Relaxed surfaces of TlKGa2Te3 (P2/m)

Miller indices refer to the conventional cell with roughly a = 8.6 Å, b = 13.1 Å, c = 8.7 Å, beta = 104.6°. A slab's termination, or an adsorbate's site, needn't be the most stable one. Unless it was free, the lattice is the bulk crystal's, which may come from another functional.

A (001) slab (16 Ga, 8 K, 24 Te and 8 Tl atoms), relaxed in r2SCAN+rVV10 with the first 26 atoms held:
56
Lattice="8.54 0 0 0 13.1123 0 0 0 32.2483" pbc="T T F"
Ga 5.435 4.283 12.282
Ga 5.435 8.829 12.282
Ga 0.07 2.136 13.146
Ga 0.07 10.976 13.146
Te 5.71 6.556 13.73
Te 1.584 4.231 13.843
Te 1.584 8.882 13.843
Te 1.414 0 14.013
Te 6.077 2.309 13.981
Te 6.077 10.804 13.981
Tl 7.421 0 16.124
K 3.151 2.167 16.124
K 7.421 4.63 16.124
Tl 3.151 6.556 16.124
K 7.421 8.482 16.124
K 3.151 10.945 16.124
Te 4.889 0 18.236
Te 0.225 2.309 18.267
Te 0.225 10.804 18.267
Te 4.719 4.231 18.405
Te 4.719 8.882 18.405
Te 0.593 6.556 18.518
Ga 6.232 2.136 19.102
Ga 6.232 10.976 19.102
Ga 0.868 4.283 19.967
Ga 0.868 8.829 19.967
Tl 1.563 0.044 8.094
K 5.149 11.19 8.184
K 0.117 6.431 8.422
Te 7.407 0.057 9.633
Te 2.426 2.557 9.77
Te 2.352 10.551 9.81
Te 6.814 4.111 10.033
Te 6.9 8.943 10.039
Te 2.946 6.555 10.188
Ga 8.525 2.263 10.749
Ga 8.444 10.975 10.751
Ga 3.121 4.351 11.649
Ga 3.113 8.741 11.656
Tl 4.167 0.113 11.84
Tl 8.533 6.507 11.99
Tl 6.331 6.601 20.277
Tl 1.97 13.061 20.451
Ga 3.188 4.193 20.601
Ga 3.185 8.866 20.625
Ga 6.345 2.011 21.502
Ga 6.272 11.052 21.506
Te 3.413 6.517 21.985
Te 7.844 4.208 22.142
Te 8.013 9.061 22.199
Te 3.898 2.389 22.366
Te 3.839 10.691 22.434
Te 7.491 13.076 22.662
Tl 0.824 6.582 23.722
K 1.099 2.022 24.086
K 5.432 8.124 24.073

A (131) slab (32 Ga, 16 K, 48 Te and 16 Tl atoms), relaxed in r2SCAN+rVV10 with the first 56 atoms held:
112
Lattice="13.6302 0 0 6.628 20.4432 0 0 0 27.0034" pbc="T T F"
Ga 17.601 13.521 11.133
Ga 6.077 3.398 11.23
Ga 12.83 10.149 11.154
Ga 4.096 0.005 11.268
Te 6.534 12.855 11.622
Te 9.955 16.489 11.616
K 16.819 19.479 11.626
Te 3.563 2.605 11.668
Te 13.649 6.108 11.749
Te 9.942 2.456 11.793
K 13.568 2.621 11.839
Tl 3.314 6.016 11.825
Tl 10.129 6.016 11.825
K 6.69 9.412 11.811
Te 13.6 12.627 11.813
Tl 6.628 16.238 11.825
Tl 13.443 16.238 11.825
Te 13.286 19.85 11.837
Te 6.609 5.925 11.901
Te 10.316 9.577 11.857
Te 3.065 9.428 11.982
K 10.067 12.997 12.024
Te 16.931 15.987 12.035
Te 6.722 19.621 12.028
Ga 14.181 8.635 12.421
Ga 16.163 12.028 12.382
Ga 7.428 1.883 12.496
Ga 9.285 18.955 12.517
Ga 6.077 6.139 14.508
Ga 10.848 9.511 14.487
Ga 17.601 16.438 14.621
Ga 19.583 19.83 14.583
Te 13.411 8.844 14.975
Te 16.832 12.478 14.969
K 10.067 15.468 14.979
Te 17.068 19.037 15.022
Te 6.896 2.097 15.102
Te 9.818 18.888 15.146
Tl 3.376 2.005 15.178
Tl 10.191 2.005 15.178
K 13.568 5.401 15.164
Te 3.563 5.566 15.211
Te 6.847 8.616 15.166
Tl 6.69 12.227 15.178
Tl 13.505 12.227 15.178
Te 6.534 15.839 15.19
K 13.443 19.053 15.192
Te 13.487 1.914 15.255
Te 9.942 5.417 15.335
K 3.314 8.986 15.378
Te 10.179 11.977 15.388
Te 13.6 15.61 15.382
Ga 9.41 8.017 15.735
Ga 7.428 4.624 15.774
Ga 7.304 18.316 15.849
Ga 16.163 14.944 15.87
K 3.452 2.758 8.151
Te 10.335 6.399 8.246
Te 6.542 16.418 8.184
K 13.214 13.244 8.337
Ga 5.694 13.972 8.299
Te 16.824 20.34 8.259
Te 13.534 3.3 8.436
K 6.727 6.438 8.411
Te 6.578 9.839 8.393
Tl 13.5 19.953 8.421
Ga 10.988 3.865 8.486
Ga 12.76 7.275 8.548
Tl 9.773 9.755 8.513
Te 13.243 9.815 8.548
Te 9.613 13.132 8.531
Ga 9.042 15.688 8.482
K 16.623 16.911 8.514
Te 3.268 6.198 8.567
Tl 3.17 9.63 8.643
Te 16.81 13.47 8.572
Te 13.204 16.609 8.608
Te 6.906 3.008 8.706
Tl 20.081 20.126 8.708
Te 10.079 19.764 8.775
Ga 14.463 5.695 9.104
Ga 7.166 12.241 9.052
Ga 10.769 17.26 9.082
Ga 9.388 2.171 9.198
Ga 4.117 5.851 17.805
Ga 12.673 2.327 17.899
Ga 9.364 11.205 17.921
Ga 12.968 16.224 17.952
Te 10.055 8.701 18.228
Te 6.599 5.014 18.297
Tl 13.683 8.339 18.295
Te 10.237 1.824 18.437
Te 6.929 11.856 18.396
Te 16.954 14.995 18.432
Tl 16.963 18.835 18.36
Ga 0.745 0.747 18.455
Ga 2.517 4.157 18.517
K 17.141 11.554 18.49
Ga 11.092 12.778 18.521
Te 10.52 15.333 18.472
Te 6.89 18.651 18.456
Tl 10.361 18.71 18.49
K 6.779 1.584 18.592
Te 13.602 4.722 18.568
Tl 6.634 8.512 18.583
Te 13.555 18.626 18.61
Te 3.31 8.125 18.745
Ga 14.439 14.493 18.704
K 6.92 15.222 18.666
Te 3.17 1.623 18.757
Te 13.591 12.047 18.819
K 10.054 5.264 18.852

A (001) slab (16 Ga, 8 K, 24 Te and 8 Tl atoms), relaxed in r2SCAN+rVV10 with the first 21 atoms held:
56
Lattice="8.54 0 0 0 13.1123 0 0 0 30.1369" pbc="T T F"
Te 1.414 0 11.901
Te 6.077 2.309 11.87
Te 6.077 10.804 11.87
Tl 7.421 0 14.013
K 3.151 2.167 14.013
K 7.421 4.63 14.013
Tl 3.151 6.556 14.013
K 7.421 8.482 14.013
K 3.151 10.945 14.013
Te 4.889 0 16.124
Te 0.225 2.309 16.155
Te 0.225 10.804 16.155
Te 4.719 4.231 16.293
Te 4.719 8.882 16.293
Te 0.593 6.556 16.406
Ga 6.232 2.136 16.991
Ga 6.232 10.976 16.991
Ga 0.868 4.283 17.855
Ga 0.868 8.829 17.855
Tl 2.032 0 18.185
Tl 6.302 6.556 18.185
Te 7.289 0 7.589
Te 2.479 2.445 7.82
Te 2.479 10.668 7.82
Te 6.957 4.206 8.095
Te 6.957 8.906 8.095
Te 2.744 6.556 8.249
Tl 8.5 6.556 8.542
Ga 0.052 2.014 8.647
Ga 0.052 11.098 8.647
Tl 4.264 0 9.49
Ga 3.06 4.23 9.63
Ga 3.06 8.882 9.63
Ga 5.394 4.344 10.288
Ga 5.394 8.768 10.288
Ga 0.078 2.168 11.046
Ga 0.078 10.945 11.046
Te 5.785 6.556 11.739
Te 1.492 4.335 11.79
Te 1.492 8.777 11.79
Ga 3.2 4.301 18.505
Ga 3.2 8.811 18.505
Ga 6.35 2.1 19.411
Ga 6.35 11.012 19.411
Te 7.903 4.22 20.119
Te 3.479 6.556 20.054
Te 7.903 8.893 20.119
Te 3.796 2.302 20.271
Te 3.796 10.81 20.271
Te 7.429 0 20.756
Tl 0.814 6.556 21.878
K 1.068 2.282 22.294
K 5.292 4.533 22.316
K 5.292 8.58 22.316
K 1.068 10.83 22.294
Tl 4.741 0 22.363

A (10-1) slab (16 Ga, 8 K, 24 Te and 8 Tl atoms), relaxed in r2SCAN+rVV10 with the first 28 atoms held:
56
Lattice="10.4568 0 0 0 13.1123 0 0 0 27.1764" pbc="T T F"
Ga 1.609 4.283 11.12
Ga 1.609 8.829 11.12
Te 10.322 2.309 11.632
Te 10.322 10.804 11.632
Te 0.287 6.556 11.774
Tl 2.574 0 11.851
Tl 7.802 0 11.851
K 7.802 4.63 11.851
Te 4.86 6.556 11.928
K 7.802 8.482 11.851
Te 5.282 2.309 12.07
Te 5.282 10.804 12.07
Ga 3.539 4.283 12.582
Ga 3.539 8.829 12.582
Ga 6.142 2.136 14.595
Ga 6.142 10.976 14.595
Te 7.644 0 15.144
Te 2.683 4.231 15.135
Te 2.683 8.882 15.135
K 10.376 2.167 15.258
Tl 5.147 6.556 15.258
Tl 10.376 6.556 15.258
K 10.376 10.945 15.258
Te 2.651 0 15.372
Te 7.611 4.231 15.382
Te 7.611 8.882 15.382
Ga 4.152 2.136 15.922
Ga 4.152 10.976 15.922
Te 2.595 0 8.054
Tl 10.229 6.556 8.325
Ga 1.076 2.09 8.42
Te 7.852 4.285 8.419
Te 7.852 8.827 8.419
Ga 1.076 11.023 8.42
Te 7.924 0 8.508
K 5.232 2.198 8.542
K 5.232 10.914 8.542
Te 2.468 4.277 8.6
Te 2.468 8.835 8.6
Tl 5.32 6.556 8.711
Ga 9.224 2.23 9.083
Ga 9.224 10.883 9.083
Ga 6.603 4.338 17.92
Ga 6.603 8.774 17.92
Te 5.033 2.283 18.425
Te 5.033 10.829 18.425
Tl 7.772 0 18.553
Te 5.333 6.556 18.622
Tl 2.353 0 18.652
Ga 8.892 4.272 18.664
K 2.491 4.485 18.73
K 2.491 8.628 18.73
Ga 8.892 8.841 18.664
Te 10.37 2.236 18.798
Te 10.217 6.556 18.821
Te 10.37 10.876 18.798

A (111) slab (24 Ga, 12 K, 36 Te and 12 Tl atoms), relaxed in r2SCAN+rVV10 with the first 36 atoms held:
84
Lattice="13.6302 0 0 6.7527 14.1161 0 0 0 30.1288" pbc="T T F"
Te 3.327 6.211 12.333
Te 6.896 13.192 12.526
Tl 6.815 6.09 12.636
Tl 13.63 6.09 12.636
Tl 10.191 13.148 12.636
Tl 17.007 13.148 12.636
Te 13.487 13.104 12.747
Te 10.303 5.969 12.94
Ga 10.973 3.371 13.318
Ga 12.955 10.561 13.356
Te 13.536 3.017 14.065
Te 10.44 10.071 14.119
Te 6.972 2.906 14.341
Te 16.82 9.999 14.299
K 6.815 10.167 14.262
K 3.439 3.333 14.351
Ga 6.202 0.414 14.939
Ga 10.973 7.594 15.002
Ga 9.535 2.65 15.127
Ga 14.306 9.83 15.19
Te 3.688 0.244 15.829
K 3.439 6.911 15.778
Te 13.536 7.337 15.787
K 0.062 0.077 15.867
Te 10.067 0.172 16.01
Te 6.972 7.227 16.064
Ga 9.535 6.873 16.811
Ga 14.306 13.799 16.772
Te 10.204 4.275 17.189
Te 13.774 11.256 17.382
Tl 6.877 4.154 17.493
Tl 13.693 4.154 17.493
Tl 10.254 11.212 17.493
Tl 17.069 11.212 17.493
Te 6.734 11.168 17.603
Te 3.551 4.033 17.796
Te 12.821 0.993 7.752
Tl 7.041 8.071 7.949
Te 3.857 7.932 8.049
Tl 9.775 0.789 8.143
Ga 19.448 12.852 9.038
Ga 4.384 5.707 9.3
Te 17.045 11.894 9.276
Te 13.762 4.795 9.378
Te 6.903 5.143 9.429
K 13.439 11.958 9.363
K 10.346 5.217 9.468
Te 10.033 11.929 9.586
Ga 12.928 2.374 10.053
Ga 2.578 4.429 10.243
Ga 17.748 9.449 10.199
Ga 7.6 11.794 10.291
Te 6.703 9.36 10.923
K 6.72 2.085 11.003
Te 10.382 2.211 10.995
K 10.209 8.868 10.978
Te 3.143 2.052 11.159
Te 13.729 9.153 11.236
Ga 14.256 1.609 11.907
Ga 16.268 8.797 11.998
Ga 4.16 1.423 18.163
Ga 6.254 8.634 18.187
Te 6.755 1.087 18.925
Te 17.348 8.182 18.958
Te 10.073 8.074 19.117
K 13.676 8.17 19.111
K 10.363 1.347 19.21
Te 13.804 0.95 19.266
Ga 6.152 12.636 19.84
Ga 4.207 5.752 19.884
Ga 2.727 0.699 19.973
Ga 7.598 7.96 20.053
Te 13.563 5.128 20.61
Te 17.326 12.325 20.63
K 10.183 5.126 20.738
K 13.811 12.326 20.722
Ga 2.374 4.537 20.848
Te 6.676 5.486 20.758
Te 10.243 12.419 20.862
Ga 7.864 11.509 21.093
Tl 6.214 2.472 21.935
Te 3.074 2.338 22.047
Tl 17.787 9.42 22.013
Te 7.441 9.281 22.322

A (110) slab (16 Ga, 8 K, 24 Te and 8 Tl atoms), relaxed in r2SCAN+rVV10 with the first 20 atoms held:
56
Lattice="8.6389 0 0 2.212 15.491 0 0 0 29.5239" pbc="T T F"
Ga 7.504 2.009 12.089
Ga 1.135 1.608 12.728
Te 2.451 6.76 12.838
Te 3.836 14.48 12.879
Ga 9.762 9.025 13.506
K 5.425 11.461 13.608
K 4.319 3.919 13.737
Te 6.041 0.967 14.069
Te 7.222 8.593 14.291
Tl 8.639 5.549 14.762
Tl 9.745 13.295 14.762
Te 1.417 2.506 15.233
Te 2.598 10.131 15.455
K 4.319 7.179 15.787
K 5.425 15.129 15.916
Ga 7.516 2.074 16.018
Te 7.015 12.11 16.645
Te 6.188 4.339 16.686
Ga 7.504 9.491 16.796
Ga 9.774 9.09 17.435
Tl 2.577 10.023 7.811
Te 3.937 7.141 8.308
Te 5.131 14.322 8.472
K 6.518 11.299 8.735
K 5.21 3.875 8.854
Te 8.699 8.801 9.533
Ga 1.779 6.802 9.624
Te 7.068 0.994 9.678
Ga 3.613 13.463 10.29
Ga 9.944 14.093 10.4
Te 3.656 10.828 10.762
Te 2.616 2.893 10.945
Ga 1.104 5.01 11.063
Tl 6.504 15.464 11.066
Tl 5.399 7.763 11.207
Ga 9.76 10.332 11.477
Te 8.251 12.526 11.633
Te 7.211 4.672 11.704
Te 1.4 6.449 17.819
Te 2.724 14.162 18.021
Ga 7.559 0.866 18.123
Tl 4.362 11.182 18.344
Tl 3.16 3.324 18.378
Ga 7.512 5.953 18.518
Te 6.018 8.185 18.577
Te 5.026 0.327 18.77
Ga 9.621 12.617 19.109
Ga 7.314 13.248 19.147
Te 1.579 10.166 19.851
Te 8.672 2.332 20.026
Ga 6.845 4.197 20.039
K 3.354 7.091 20.654
Te 5.828 12.258 20.986
K 2.537 0.146 21.095
Te 4.635 3.939 21.211
Tl 7.344 9.488 21.313

A (021) slab (16 Ga, 8 K, 24 Te and 8 Tl atoms), relaxed in r2SCAN+rVV10 with the first 18 atoms held:
56
Lattice="8.54 0 0 4.0648 21.2234 0 0 0 25.8704" pbc="T T F"
Ga 3.197 12.275 11.351
Te 11.191 19.603 11.662
Te 9.133 9.213 11.836
K 7.421 6.141 11.872
Ga 8.61 2.259 11.993
K 9.454 16.604 12.062
Te 7.886 13.536 12.275
Te 6.077 3.022 12.374
Tl 4.27 0 12.935
Tl 6.302 10.612 12.935
Te 6.528 18.201 13.497
Te 4.719 7.688 13.595
K 3.151 4.619 13.809
Ga 3.995 18.965 13.877
Te 3.472 12.01 14.034
K 5.184 15.082 13.999
Te 1.414 1.62 14.208
Ga 9.408 8.948 14.519
Tl 8.567 3.967 7.713
Te 8.88 11.512 8.354
Te 6.985 1.228 8.457
K 7.3 8.559 8.712
K 9.314 19.356 8.657
Te 5.924 5.446 8.762
Te 7.762 16.346 8.999
Ga 6.599 12.302 9.238
Ga 5.564 3.075 9.723
Te 6.453 21.17 9.693
Ga 3.241 2.363 9.923
Te 4.712 10.595 9.869
Ga 6.413 14.51 10.149
Tl 5.379 17.871 10.324
Ga 8.42 0.389 10.527
Tl 3.347 7.589 10.608
Te 1.511 4.154 10.754
Te 3.871 14.815 10.813
Ga 9.429 11.775 10.927
Ga 3.178 9.52 14.866
Te 8.737 6.375 15.091
Te 11.089 17.092 15.117
Tl 9.209 14.177 15.391
Ga 4.194 20.765 15.417
Tl 7.254 3.164 15.465
Ga 6.173 6.725 15.763
Ga 9.318 18.806 15.943
Te 7.909 10.641 16.034
Te 6.116 0.06 16.076
Ga 6.973 18.114 16.183
Ga 6.077 8.954 16.611
Te 4.755 4.904 16.91
Te 6.878 15.666 16.99
K 3.3 1.644 17.231
K 5.16 12.766 17.159
Te 3.742 9.642 17.5
Te 5.55 19.917 17.476
Tl 2.281 6.7 17.892

A (010) slab (8 Ga, 4 K, 12 Te and 4 Tl atoms), relaxed in r2SCAN+rVV10 with the first 14 atoms held:
28
Lattice="8.54 0 0 -2.2376 8.3441 0 0 0 28.6723" pbc="T T F"
Te 6.077 2.029 12.028
Te 0.225 6.315 12.028
Ga 0.07 1.194 12.2
K 3.151 4.172 12.169
Ga 6.232 7.15 12.2
Tl 4.27 0 14.336
Te 1.414 2.061 14.336
Tl -1.119 4.172 14.336
Te 4.889 6.283 14.336
Ga 0.07 1.194 16.472
K 3.151 4.172 16.503
Ga 6.232 7.15 16.472
Te 6.077 2.029 16.645
Te 0.225 6.315 16.645
Te 5.754 1.734 7.708
Tl 3.444 3.709 8.026
K -1.083 4.165 9.459
Ga 5.63 0.402 9.88
Te 1.548 1.82 10.067
Te 4.8 6.48 10.061
Ga 1.075 8.31 10.545
Ga 5.236 0.022 18.136
Te 1.537 1.913 18.537
Te 4.759 6.474 18.566
Ga 0.664 7.957 18.79
K -1.033 4.233 19.257
Tl 8.401 0.231 20.889
Te 0.195 6.901 21.045

A (11-1) slab (16 Ga, 8 K, 24 Te and 8 Tl atoms), relaxed in r2SCAN+rVV10 with the first 20 atoms held:
56
Lattice="10.4568 0 0 -5.1471 14.7774 0 0 0 27.6535" pbc="T T F"
K 2.655 9.097 11.691
K 5.228 1.923 11.803
Ga 9.462 1.59 12.377
Ga -1.609 9.069 12.5
Te 7.993 3.811 12.644
Te 5.175 11.259 12.568
Te 2.464 3.697 12.864
Te 0.135 11.057 12.956
Tl 0 5.817 13.827
Tl 5.228 5.817 13.827
Tl -2.574 13.206 13.827
Tl 2.655 13.206 13.827
Te -0.135 0.578 14.697
Te -2.464 7.938 14.789
Te 2.464 7.824 15.009
Te 5.282 0.376 15.086
Ga 1.609 2.566 15.153
Ga 0.995 10.045 15.276
K 5.228 9.712 15.851
K 7.802 2.537 15.962
Tl 8.005 1.638 7.996
Tl -0.014 9.208 8.204
Te 5.388 3.483 8.674
Te 2.651 10.911 8.75
Te -2.816 10.808 8.941
Te 0.107 3.485 9.046
K 2.77 5.529 9.595
Ga 6.716 5.34 9.716
K 0.021 12.798 9.838
Ga -4.11 12.9 9.845
Ga 4.024 12.426 10.28
Ga -1.47 5.077 10.407
Te 2.539 0.096 10.58
Te 5.442 7.381 10.752
Te -0.189 7.369 10.892
Te 2.794 14.739 10.872
Ga 0.994 2.192 11.196
Ga 6.876 9.641 11.203
Ga 3.555 1.915 16.433
Ga -0.971 9.386 16.482
Te 2.532 11.679 16.735
Te 0.297 4.244 16.803
Te 5.007 4.136 17.052
Ga 1.518 6.539 17.225
Te -2.609 11.427 17.241
Ga 1.206 13.875 17.308
K 7.859 5.962 17.881
Ga -1.076 13.438 17.862
K 5.151 13.741 17.896
Ga 3.798 6.294 17.996
Te -0.055 8.132 18.628
Te 2.736 0.731 18.696
Te 7.564 0.705 18.87
Te 5.307 8.047 18.98
Tl 5.207 2.45 19.971
Tl -2.622 9.579 19.996

A (021) slab (32 Ga, 16 K, 48 Te and 16 Tl atoms), relaxed in r2SCAN+rVV10 with the first 36 atoms held:
112
Lattice="17.08 0 0 4.0648 21.2234 0 0 0 25.8704" pbc="T T F"
Ga 9.499 18.836 11.351
Ga 18.04 18.836 11.351
Te 4.889 4.941 11.662
Te 13.429 4.941 11.662
Te 6.895 15.774 11.836
Te 15.435 15.774 11.836
K 5.184 12.702 11.872
K 13.724 12.702 11.872
Ga 6.373 8.82 11.993
Ga 14.913 8.82 11.993
K 3.151 1.942 12.062
K 11.691 1.942 12.062
Te 5.648 20.097 12.275
Te 14.189 20.097 12.275
Te 3.84 9.583 12.374
Te 12.38 9.583 12.374
Tl 2.032 6.561 12.935
Tl 10.572 6.561 12.935
Tl 4.065 17.173 12.935
Tl 12.605 17.173 12.935
Te 8.765 3.539 13.497
Te 17.305 3.539 13.497
Te 11.021 14.249 13.595
Te 19.561 14.249 13.595
K 9.454 11.181 13.809
K 17.994 11.181 13.809
Ga 6.232 4.302 13.877
Ga 14.772 4.302 13.877
K 7.421 0.42 13.999
K 15.961 0.42 13.999
Te 9.774 18.571 14.034
Te 18.314 18.571 14.034
Te 7.716 8.181 14.208
Te 16.256 8.181 14.208
Ga 7.17 15.509 14.519
Ga 15.71 15.509 14.519
Tl 14.886 10.539 7.727
Tl 16.661 21.081 7.994
Te 4.798 7.856 8.402
Te 6.613 18.1 8.35
Te 15.193 18.132 8.38
Te 13.293 7.804 8.455
K 3.035 4.807 8.621
K 11.497 4.81 8.685
K 5.159 15.039 8.663
Te 12.241 12.025 8.777
K 13.659 15.112 8.753
Te 3.449 12.123 8.879
Te 10.095 1.625 8.966
Te 1.458 1.718 8.985
Ga 4.327 18.82 9.254
Ga 12.852 18.858 9.255
Te 17.239 6.501 9.693
Ga 11.847 9.644 9.73
Ga 3.41 9.681 9.68
Te 8.709 6.522 9.788
Ga 18.166 8.923 9.924
Ga 9.508 8.985 9.932
Te 11.014 17.143 9.852
Te 19.533 17.147 9.85
Ga 4.195 21.066 10.071
Ga 12.723 21.062 10.165
Tl 16.195 3.295 10.318
Tl 7.55 3.295 10.428
Ga 6.146 7.004 10.469
Ga 14.74 6.964 10.514
Tl 18.274 13.773 10.479
Tl 9.639 13.957 10.639
Te 6.129 0.174 10.781
Te 14.624 0.165 10.799
Te 7.807 10.731 10.773
Te 16.369 10.69 10.753
Ga 7.191 18.307 10.923
Ga 15.731 18.287 11.013
Ga 9.479 16.039 14.947
Ga 18.018 16.059 14.857
Te 4.798 2.392 15.098
Te 13.316 2.432 15.117
Te 6.476 12.948 15.089
Te 15.061 12.957 15.071
Tl 7.031 20.389 15.231
Ga 6.459 6.119 15.401
Ga 14.945 6.158 15.356
Tl 5.055 9.828 15.442
Tl 15.475 20.573 15.392
Tl 13.49 9.828 15.552
Ga 3.947 13.283 15.706
Ga 12.475 13.279 15.8
Ga 3.097 4.138 15.939
Ga 11.519 4.199 15.946
Te 5.655 17.202 16.018
Te 14.217 17.198 16.02
Ga 0.757 3.479 16.14
Te 3.895 6.6 16.082
Ga 9.195 3.442 16.191
Te 12.446 6.621 16.177
Ga 3.817 15.487 16.616
Ga 12.343 15.526 16.616
Te 11.147 11.404 16.885
Te 2.51 11.497 16.904
Te 9.156 1 16.992
Te 0.364 1.097 17.093
K 20.09 19.234 17.117
K 9.57 8.316 17.25
K 18.187 8.313 17.185
K 11.511 19.307 17.207
Te 16.392 5.318 17.415
Te 7.807 5.266 17.469
Te 10.057 16.246 17.52
Te 18.556 16.213 17.491
Tl 17.089 13.265 17.876
Tl 14.799 2.583 18.143
